Relaxed structures from a DFT study of F on O's site in amorphous In-Ga oxide (In:Ga = 1:5)

They can include metastable forms and reference structures, such as a clean host or a free molecule. Learned potentials proposed many of the starting structures, and made any amorphous part.

A periodic cell (FGa60In12O107, charge +1), relaxed in r2SCAN:
180
Lattice="12.9771 0 0 0 12.9771 0 0 0 12.9771" pbc="T T T"
Ga 7.922 1.997 0.056
O 6.472 3.216 0.053
O 11.274 5.3 0.145
Ga 11.49 7.226 0.1
Ga 2.647 8.199 0.132
Ga 8.343 9.336 0.105
O 12.364 10.012 0.123
O 4.175 4.336 0.162
O 11.981 2.389 0.282
Ga 12.846 4.083 0.422
In 10.834 11.39 0.453
O 1.563 3.13 0.641
Ga 4.991 5.91 0.645
O 8.404 5.671 0.744
O 2.182 12.688 0.677
O 10.024 8.054 0.844
O 9.45 2.744 0.932
Ga 2.474 4.861 0.938
O 3.283 6.644 0.87
O 5.027 12.176 0.886
Ga 9.83 4.546 1.105
O 4.005 1.655 1.167
In 7.325 12.061 1.19
O 7.531 8.139 1.352
Ga 5.568 2.548 1.519
O 12.665 7.681 1.533
O 1.976 9.3 1.508
O 8.99 10.591 1.507
O 6.981 1.224 1.726
Ga 10.94 1.703 1.67
O 4.763 9.451 1.688
Ga 0.053 9.56 1.86
Ga 2.486 2.333 1.979
Ga 9.013 6.998 2
O 10.8 12.861 1.983
O 12.901 4.701 2.229
O 5.617 6.38 2.289
Ga 5.996 8.237 2.274
O 0.306 11.443 2.401
Ga 1.803 12.416 2.431
O 3.066 4.018 2.594
Ga 3.264 9.704 2.732
Ga 4.856 12.348 2.727
O 9.864 5.378 2.797
Ga 0.064 6.458 2.812
O 6.145 3.573 2.92
O 11.31 10.126 2.979
O 6.482 11.508 3.049
Ga 9.513 9.763 3.114
O 3.25 11.499 3.188
O 1.788 1.137 3.253
O 11.641 2.205 3.286
O 1.891 6.342 3.257
Ga 11.739 11.947 3.429
O 9.154 7.994 3.598
O 4.972 0.87 3.737
Ga 5.847 5.181 3.708
O 8.976 2.571 3.848
In 7.066 1.864 3.855
O 6.354 8.503 4.042
O 0.746 8.762 3.982
In 12.421 3.959 4.145
Ga 2.643 4.87 4.215
O 3.554 8.712 4.277
O 7.399 5.839 4.53
O 12.289 6.088 4.479
Ga 2.067 7.625 4.57
O 8.761 10.602 4.592
Ga 10.385 1.74 4.714
In 9.181 4.627 4.678
O 10.775 12.909 4.745
O 1.407 3.584 4.838
O 4.392 5.234 4.815
Ga 7.799 7.624 4.827
Ga 7.137 11.475 4.774
Ga 1.529 1.731 5.048
O 12.813 11.506 5.03
O 7.465 0.274 5.178
Ga 5.098 8.994 5.314
Ga 12.862 9.713 5.264
Ga 4.737 1.126 5.529
O 5.831 2.591 5.55
O 10.9 3.473 5.511
O 5.691 10.697 5.686
O 2.259 6.309 5.846
O 0.023 1.288 5.987
Ga 11.653 6.866 6.034
O 11.424 8.729 5.96
O 2.969 1.291 6.079
O 8.374 3.685 6.342
Ga 11.821 12.518 6.285
O 10.093 5.983 6.441
O 8.055 8.478 6.39
O 5.369 7.754 6.628
In 9.338 10.04 6.567
O 9.878 1.322 6.699
F 3.527 9.994 6.703
In 4.303 6.007 6.801
Ga 8.197 0.574 6.87
O 0.837 9.733 6.919
O 4.999 0.049 6.986
Ga 6.74 3.236 6.983
Ga 10.039 3.11 7.235
O 10.926 11.086 7.187
O 8.089 11.765 7.256
Ga 4.805 11.279 7.38
O 12.794 6.576 7.466
O 5.709 4.6 7.742
Ga 1.548 6.059 7.713
Ga 0.06 1.635 7.842
Ga 3.308 0.801 7.947
O 2.977 4.785 7.938
Ga 2.267 9.245 7.894
O 7.288 1.744 8.022
O 2.679 7.48 8.147
In 6.865 8.33 8.146
In 12.065 9.603 8.105
O 12.403 12.885 8.055
O 11.825 2.998 8.151
Ga 9.758 5.958 8.279
O 5.849 10.288 8.512
O 1.761 1.781 8.556
O 8.121 6.661 8.562
O 3.31 12.017 8.618
O 4.507 1.982 8.713
O 9.265 4.018 8.695
O 10.765 8.028 8.758
O 8.493 9.676 8.927
Ga 7.426 11.167 8.865
Ga 4.047 3.73 9.036
In 6.758 5.415 9.445
O 11.147 5.571 9.543
O 5.688 7.247 9.517
O 0.421 8.662 9.486
Ga 12.259 7.059 9.556
O 2.967 9.502 9.576
O 0.987 6.126 9.72
Ga 11.861 3.894 9.772
Ga 11.867 12.446 9.778
In 6.297 1.401 9.873
Ga 2.102 7.789 10.106
O 11.691 10.596 10.052
O 7.371 12.464 10.128
O 5.559 3.894 10.231
Ga 2.907 11.204 10.275
O 12.84 1.051 10.369
Ga 1.584 2.124 10.419
In 9.879 9.034 10.421
O 10.341 0.259 10.527
Ga 9.012 3.493 10.467
O 2.991 3.552 10.65
O 0.456 3.637 10.685
O 3.249 6.503 10.903
O 10.712 3.054 10.964
Ga 1.827 5.035 10.997
O 8.206 5.089 10.954
O 1.177 11.211 11.043
O 7.972 2.118 11.066
Ga 4.826 7.455 11.079
Ga 8.857 12.416 11.223
Ga 0.039 9.613 11.311
O 2.307 0.779 11.43
O 11.656 7.932 11.35
O 5.033 1.4 11.585
Ga 11.516 1.475 11.639
O 8.373 8.116 11.609
O 4.067 11.58 11.643
Ga 4.923 3.249 11.84
O 1.419 8.379 11.799
O 9.465 10.681 11.835
Ga 7.883 6.432 12.16
O 5.993 6.508 12.22
O 4.229 8.824 12.176
Ga 0.981 12.657 12.216
O 12.135 12.799 12.495
Ga 3.843 0.296 12.62
O 1.116 5.405 12.69
O 6.839 10.479 12.795
O 8.578 0.189 12.879
Ga 4.998 10.44 12.852

A periodic cell (FGa60In12O107, charge +1), relaxed in HSE06:
180
Lattice="12.9771 0 0 0 12.9771 0 0 0 12.9771" pbc="T T T"
Ga 7.928 1.992 0.058
O 6.477 3.197 0.069
O 4.181 4.341 0.139
Ga 11.484 7.229 0.114
Ga 2.644 8.199 0.134
Ga 8.34 9.333 0.117
O 12.359 10.024 0.117
O 11.272 5.305 0.17
O 11.968 2.408 0.273
Ga 12.841 4.092 0.44
In 10.837 11.398 0.446
Ga 4.977 5.917 0.641
O 1.551 3.125 0.652
O 8.413 5.677 0.729
O 2.175 12.71 0.675
O 9.45 2.741 0.933
Ga 2.479 4.84 0.909
O 3.268 6.634 0.862
O 10.024 8.053 0.862
O 5.029 12.178 0.885
Ga 9.822 4.545 1.11
O 4.012 1.659 1.159
In 7.321 12.054 1.188
O 7.531 8.138 1.365
Ga 5.58 2.524 1.532
O 12.661 7.687 1.548
O 1.975 9.287 1.523
O 8.989 10.594 1.502
O 6.988 1.211 1.742
Ga 10.951 1.7 1.661
O 4.763 9.442 1.694
Ga 0.05 9.568 1.843
Ga 2.491 2.327 1.97
Ga 9.009 6.995 2.001
O 10.813 12.86 1.976
O 12.906 4.717 2.238
O 5.611 6.376 2.283
Ga 5.996 8.232 2.28
O 0.317 11.436 2.41
Ga 1.807 12.415 2.423
O 3.068 4.014 2.571
Ga 3.266 9.7 2.737
Ga 4.859 12.343 2.723
O 9.831 5.371 2.8
Ga 0.076 6.471 2.829
O 6.141 3.556 2.93
O 11.307 10.131 2.956
O 6.483 11.507 3.041
Ga 9.516 9.76 3.103
O 1.801 1.135 3.248
O 3.253 11.497 3.169
O 11.627 2.226 3.273
O 1.897 6.342 3.279
Ga 11.743 11.935 3.424
O 9.147 7.998 3.595
O 4.978 0.858 3.74
Ga 5.858 5.175 3.694
In 7.07 1.849 3.86
O 8.962 2.568 3.867
O 6.351 8.485 4.049
O 0.757 8.74 4.029
In 12.424 3.963 4.139
Ga 2.652 4.858 4.189
O 3.562 8.718 4.283
O 7.402 5.838 4.524
O 12.286 6.08 4.48
Ga 2.09 7.619 4.588
O 8.758 10.597 4.584
Ga 10.386 1.744 4.705
In 9.176 4.618 4.679
O 10.799 12.921 4.736
O 1.409 3.584 4.812
O 4.397 5.209 4.796
Ga 7.805 7.622 4.828
Ga 7.131 11.463 4.764
Ga 1.545 1.735 5.039
O 12.8 11.485 5.027
O 7.457 0.256 5.18
Ga 5.104 8.98 5.324
Ga 12.875 9.701 5.296
Ga 4.743 1.127 5.526
O 10.903 3.472 5.498
O 5.855 2.572 5.554
O 5.694 10.684 5.686
O 2.296 6.318 5.865
O 0.05 1.275 5.977
Ga 11.664 6.857 6.042
O 11.437 8.715 5.973
O 2.983 1.316 6.077
Ga 11.823 12.502 6.276
O 8.383 3.701 6.351
O 10.104 5.978 6.443
O 8.053 8.488 6.387
O 5.364 7.736 6.636
In 9.333 10.048 6.553
O 9.86 1.327 6.677
F 3.52 9.996 6.717
In 4.325 5.972 6.771
Ga 8.193 0.564 6.866
O 4.982 0.04 6.974
Ga 6.755 3.231 6.985
O 0.823 9.773 6.959
Ga 10.044 3.103 7.221
O 10.927 11.067 7.171
O 8.106 11.761 7.27
Ga 4.805 11.275 7.379
O 12.809 6.573 7.462
O 5.729 4.596 7.734
Ga 1.565 6.084 7.718
Ga 0.062 1.634 7.82
Ga 3.316 0.802 7.944
O 3.001 4.811 7.949
Ga 2.255 9.27 7.916
O 7.284 1.733 8.02
O 12.358 12.907 8.043
O 11.827 2.991 8.133
In 6.873 8.325 8.145
In 12.052 9.602 8.121
O 2.654 7.512 8.173
Ga 9.746 5.933 8.269
O 1.755 1.76 8.548
O 8.111 6.642 8.538
O 5.859 10.287 8.496
O 3.32 12.025 8.627
O 4.512 1.983 8.716
O 9.285 4.004 8.692
O 10.769 8.046 8.782
O 8.482 9.663 8.948
Ga 7.43 11.156 8.868
Ga 4.038 3.726 9.046
In 6.739 5.428 9.439
O 11.146 5.573 9.524
O 5.716 7.27 9.543
O 0.404 8.67 9.508
Ga 12.249 7.065 9.574
O 2.95 9.522 9.593
Ga 11.848 3.891 9.75
O 0.979 6.139 9.726
Ga 11.85 12.459 9.767
In 6.302 1.392 9.871
O 11.697 10.616 10.049
Ga 2.091 7.799 10.114
O 7.379 12.463 10.12
O 5.539 3.921 10.233
Ga 2.906 11.22 10.284
O 12.839 1.033 10.374
Ga 1.58 2.126 10.403
In 9.876 9.035 10.434
O 10.338 0.261 10.545
Ga 9.007 3.499 10.462
O 0.445 3.63 10.646
O 2.965 3.557 10.628
O 10.706 3.052 10.948
O 8.189 5.095 10.936
O 3.243 6.521 10.904
Ga 1.808 5.03 10.978
O 7.957 2.135 11.064
Ga 4.818 7.461 11.084
O 1.183 11.222 11.059
Ga 8.854 12.411 11.226
Ga 0.044 9.626 11.309
O 2.302 0.794 11.431
O 11.644 7.929 11.365
O 5.033 1.408 11.57
Ga 11.52 1.482 11.633
O 8.389 8.115 11.628
O 4.066 11.589 11.65
Ga 4.957 3.249 11.845
O 1.415 8.389 11.807
O 9.47 10.687 11.837
Ga 7.875 6.432 12.153
O 5.987 6.523 12.231
O 4.225 8.829 12.186
Ga 0.974 12.675 12.211
O 12.134 12.82 12.515
Ga 3.84 0.304 12.613
O 1.115 5.381 12.677
O 6.837 10.475 12.806
O 8.548 0.187 12.871
Ga 4.998 10.444 12.854

A periodic cell (FGa60In12O107, charge -1), relaxed in r2SCAN:
180
Lattice="12.9771 0 0 0 12.9771 0 0 0 12.9771" pbc="T T T"
Ga 7.885 2.018 0.068
O 6.421 3.204 0.099
O 11.237 5.314 0.134
Ga 11.44 7.244 0.075
Ga 2.611 8.207 0.095
Ga 8.347 9.366 0.091
O 4.135 4.37 0.179
O 12.436 10.117 0.164
O 11.965 2.438 0.324
Ga 12.834 4.156 0.447
In 10.839 11.386 0.511
Ga 4.954 5.943 0.641
O 1.529 3.156 0.708
O 8.369 5.698 0.734
O 2.197 12.651 0.73
O 9.42 2.769 0.927
O 3.249 6.678 0.896
O 9.998 8.078 0.866
Ga 2.436 4.894 0.965
O 5.03 12.187 0.967
Ga 9.792 4.575 1.089
O 3.965 1.696 1.2
O 7.497 8.145 1.31
In 7.306 12.064 1.254
O 12.713 7.673 1.365
O 2.025 9.384 1.428
O 8.947 10.61 1.537
Ga 5.557 2.517 1.583
Ga 10.903 1.756 1.703
O 4.794 9.485 1.717
O 6.978 1.232 1.791
Ga 0.1 9.55 1.871
Ga 8.979 7.021 1.999
O 10.812 12.915 1.972
Ga 2.47 2.394 2.056
O 12.971 4.854 2.215
O 5.615 6.382 2.284
Ga 5.998 8.241 2.289
O 0.321 11.507 2.439
Ga 1.839 12.437 2.499
O 3.033 4.093 2.643
Ga 3.258 9.674 2.728
O 9.831 5.387 2.787
Ga 0.117 6.659 2.832
Ga 4.892 12.291 2.829
O 11.245 10.225 2.89
O 6.154 3.566 2.958
Ga 9.485 9.805 3.169
O 3.261 11.473 3.242
O 6.543 11.513 3.16
O 1.805 1.16 3.318
O 11.667 2.272 3.284
O 1.901 6.475 3.389
Ga 11.761 11.969 3.439
O 9.094 8.018 3.582
O 0.518 8.728 3.602
Ga 5.848 5.188 3.71
O 4.963 0.867 3.768
O 9.014 2.575 3.837
In 7.096 1.866 3.907
In 12.425 4.061 4.084
O 6.327 8.502 4.061
Ga 2.622 4.956 4.287
O 3.531 8.714 4.276
O 12.259 6.146 4.443
O 7.399 5.848 4.531
Ga 10.43 1.794 4.74
In 9.186 4.652 4.695
O 8.847 10.569 4.722
O 10.841 12.965 4.738
O 1.367 3.594 4.837
O 4.427 5.216 4.836
Ga 7.777 7.637 4.848
Ga 1.972 7.735 4.772
Ga 7.237 11.447 4.918
Ga 1.495 1.763 5.119
Ga 12.754 9.576 5.092
O 12.788 11.401 5.082
O 7.518 0.287 5.217
Ga 5.057 9.027 5.322
O 10.939 3.514 5.517
Ga 4.719 1.143 5.554
O 5.844 2.58 5.584
O 11.262 8.67 5.705
O 5.722 10.694 5.746
O 2.293 6.165 5.874
Ga 11.592 6.875 6
O 0.044 1.205 6.104
O 2.962 1.346 6.132
O 1.208 8.813 6.061
O 8.384 3.63 6.316
Ga 11.798 12.505 6.305
O 10.037 5.978 6.416
O 8.034 8.482 6.408
O 5.332 7.773 6.63
O 9.936 1.353 6.72
In 9.588 9.765 6.702
F 3.514 10.075 6.713
In 4.32 5.99 6.814
Ga 8.26 0.585 6.904
O 4.976 0.051 6.994
Ga 6.763 3.225 7.017
O 11.062 11.009 7.216
O 8.179 11.772 7.249
Ga 10.064 3.165 7.254
O 12.757 6.487 7.391
Ga 4.794 11.285 7.44
Ga 1.562 6.04 7.688
Ga 2.084 9.297 7.731
O 5.722 4.576 7.767
Ga 3.316 0.809 7.995
Ga 0.024 1.601 7.975
O 3.02 4.787 8
O 7.31 1.735 8.056
O 2.594 7.529 8.105
In 6.818 8.356 8.143
O 11.832 3.025 8.182
O 12.326 12.859 8.188
Ga 9.726 6.115 8.289
In 12.839 10.453 8.253
O 8.004 6.633 8.477
O 5.882 10.316 8.549
O 1.758 1.755 8.625
O 10.582 7.914 8.613
O 9.24 4.057 8.691
O 3.385 12.052 8.709
O 4.527 1.982 8.752
Ga 7.48 11.191 8.828
O 8.509 9.677 8.922
Ga 4.053 3.723 9.083
Ga 12.233 7.097 9.196
In 6.713 5.43 9.475
O 11.143 5.62 9.544
O 5.642 7.263 9.515
O 0.293 8.616 9.503
O 2.967 9.469 9.528
O 0.972 6.095 9.626
Ga 11.866 3.967 9.789
In 6.3 1.402 9.909
Ga 2.047 7.823 10.018
Ga 11.803 12.537 10.011
O 11.696 10.674 10.116
O 7.379 12.468 10.127
O 5.542 3.902 10.286
In 9.932 9.036 10.345
Ga 2.923 11.122 10.294
O 12.766 1.195 10.352
Ga 1.567 2.15 10.486
Ga 8.994 3.549 10.458
O 10.254 0.374 10.619
O 2.981 3.554 10.693
O 0.449 3.676 10.714
O 3.197 6.537 10.886
O 10.693 3.154 10.993
Ga 1.81 5.082 10.967
O 8.187 5.146 10.959
O 1.184 11.186 11.049
O 7.945 2.184 11.086
Ga 4.768 7.49 11.061
Ga 8.817 12.412 11.282
O 11.557 8.079 11.401
Ga 12.946 9.552 11.355
O 2.242 0.801 11.517
O 5.002 1.394 11.618
O 8.372 8.156 11.587
Ga 11.489 1.59 11.683
O 4.037 11.579 11.702
O 1.393 8.368 11.763
Ga 4.869 3.245 11.884
O 9.477 10.707 11.863
O 5.949 6.532 12.205
Ga 7.845 6.496 12.162
O 4.218 8.839 12.196
Ga 0.994 12.578 12.282
O 12.124 12.797 12.387
Ga 3.816 0.297 12.673
O 1.118 5.419 12.672
O 6.831 10.513 12.802
O 8.49 0.214 12.906
Ga 4.992 10.45 12.897

A periodic cell (FGa60In12O107, charge -1), relaxed in HSE06:
180
Lattice="12.9771 0 0 0 12.9771 0 0 0 12.9771" pbc="T T T"
Ga 7.895 2.014 0.067
O 6.426 3.181 0.11
Ga 11.425 7.258 0.1
Ga 2.612 8.212 0.096
Ga 8.354 9.361 0.107
O 4.141 4.37 0.158
O 11.227 5.328 0.158
O 12.435 10.134 0.184
O 11.948 2.468 0.324
Ga 12.826 4.169 0.466
In 10.845 11.4 0.514
Ga 4.941 5.946 0.639
O 1.52 3.158 0.719
O 8.371 5.703 0.727
O 2.19 12.67 0.72
O 9.417 2.768 0.937
Ga 2.439 4.879 0.936
O 3.236 6.668 0.88
O 9.987 8.082 0.896
O 5.034 12.19 0.956
Ga 9.783 4.576 1.098
O 3.973 1.697 1.195
O 7.495 8.147 1.327
In 7.304 12.055 1.251
O 12.703 7.678 1.378
O 2.027 9.372 1.442
O 8.949 10.616 1.538
Ga 5.569 2.493 1.593
Ga 10.914 1.754 1.701
O 4.793 9.477 1.716
O 6.984 1.215 1.807
Ga 0.103 9.553 1.88
Ga 2.481 2.4 2.046
Ga 8.966 7.018 2.008
O 10.806 12.917 1.983
O 12.966 4.865 2.226
O 5.607 6.38 2.278
Ga 5.994 8.238 2.295
O 0.327 11.508 2.463
Ga 1.838 12.444 2.484
O 3.033 4.102 2.623
Ga 3.264 9.683 2.728
O 9.797 5.384 2.795
Ga 0.119 6.669 2.845
Ga 4.891 12.301 2.812
O 11.241 10.23 2.904
O 6.154 3.549 2.962
O 6.533 11.512 3.147
Ga 9.485 9.801 3.161
O 3.264 11.483 3.217
O 1.821 1.167 3.306
O 11.65 2.29 3.282
O 1.898 6.482 3.404
Ga 11.759 11.967 3.443
O 9.083 8.024 3.587
O 0.508 8.72 3.604
Ga 5.86 5.181 3.693
O 4.97 0.861 3.77
In 7.1 1.852 3.91
O 9 2.575 3.867
In 12.429 4.062 4.085
O 6.317 8.485 4.068
Ga 2.629 4.961 4.267
O 3.534 8.73 4.28
O 12.252 6.14 4.443
O 7.4 5.848 4.526
Ga 10.431 1.799 4.744
In 9.182 4.647 4.701
O 8.832 10.569 4.711
O 10.862 12.974 4.747
O 1.375 3.604 4.815
O 4.436 5.195 4.814
Ga 1.989 7.739 4.78
Ga 7.775 7.636 4.852
Ga 7.217 11.44 4.898
Ga 1.522 1.776 5.1
Ga 12.756 9.563 5.094
O 12.779 11.383 5.088
O 7.505 0.269 5.221
Ga 5.059 9.015 5.332
O 10.94 3.52 5.51
Ga 4.729 1.143 5.552
O 5.869 2.564 5.587
O 11.266 8.666 5.719
O 5.721 10.683 5.746
O 2.332 6.176 5.876
Ga 11.593 6.87 6
O 0.074 1.212 6.069
O 2.98 1.372 6.127
O 1.216 8.816 6.052
O 8.39 3.658 6.332
Ga 11.808 12.481 6.3
O 10.048 5.974 6.426
O 8.037 8.488 6.409
O 5.329 7.757 6.638
O 9.912 1.368 6.703
In 9.577 9.788 6.668
F 3.507 10.086 6.726
In 4.355 5.952 6.78
Ga 8.257 0.575 6.901
O 4.958 0.041 6.985
Ga 6.776 3.218 7.019
Ga 10.062 3.168 7.247
O 11.056 10.997 7.224
O 8.201 11.77 7.269
O 12.778 6.488 7.376
Ga 4.793 11.283 7.447
Ga 1.59 6.059 7.683
Ga 2.072 9.313 7.734
O 5.745 4.571 7.762
Ga 0.039 1.615 7.915
Ga 3.327 0.81 7.99
O 3.052 4.807 7.996
O 7.306 1.723 8.053
O 2.571 7.558 8.123
In 6.829 8.35 8.145
O 12.302 12.894 8.144
O 11.834 3.013 8.166
Ga 9.727 6.111 8.292
In 12.809 10.408 8.27
O 8.003 6.623 8.468
O 5.896 10.314 8.534
O 1.753 1.739 8.61
O 10.583 7.893 8.643
O 9.258 4.049 8.698
O 3.39 12.059 8.717
O 4.534 1.983 8.756
Ga 7.491 11.179 8.835
O 8.505 9.662 8.943
Ga 4.05 3.722 9.089
Ga 12.244 7.073 9.169
In 6.708 5.437 9.468
O 11.156 5.604 9.532
O 5.674 7.278 9.54
O 0.262 8.603 9.533
O 2.943 9.486 9.536
O 0.978 6.089 9.61
Ga 11.856 3.944 9.774
In 6.308 1.39 9.909
Ga 11.775 12.558 9.939
Ga 2.033 7.837 10.024
O 11.701 10.706 10.11
O 7.389 12.462 10.126
O 5.527 3.929 10.287
Ga 2.909 11.133 10.3
O 12.771 1.152 10.368
In 9.927 9.018 10.355
Ga 1.565 2.143 10.464
Ga 8.996 3.551 10.459
O 10.258 0.36 10.639
O 2.962 3.557 10.668
O 0.444 3.656 10.679
Ga 1.797 5.073 10.946
O 8.175 5.147 10.95
O 3.186 6.553 10.881
O 10.691 3.129 10.98
O 7.933 2.197 11.084
Ga 4.76 7.489 11.064
O 1.182 11.189 11.072
Ga 8.819 12.398 11.289
O 11.534 8.121 11.447
Ga 12.939 9.558 11.377
O 2.24 0.809 11.511
O 5.002 1.4 11.603
O 8.385 8.15 11.609
Ga 11.505 1.577 11.692
O 4.036 11.581 11.701
O 1.39 8.377 11.772
Ga 4.9 3.245 11.886
O 9.485 10.709 11.876
O 5.943 6.542 12.216
Ga 7.836 6.492 12.16
O 4.217 8.841 12.199
Ga 0.98 12.598 12.273
O 12.127 12.838 12.467
Ga 3.81 0.3 12.66
O 1.114 5.396 12.654
O 6.834 10.506 12.814
O 8.466 0.211 12.9
Ga 4.995 10.451 12.891
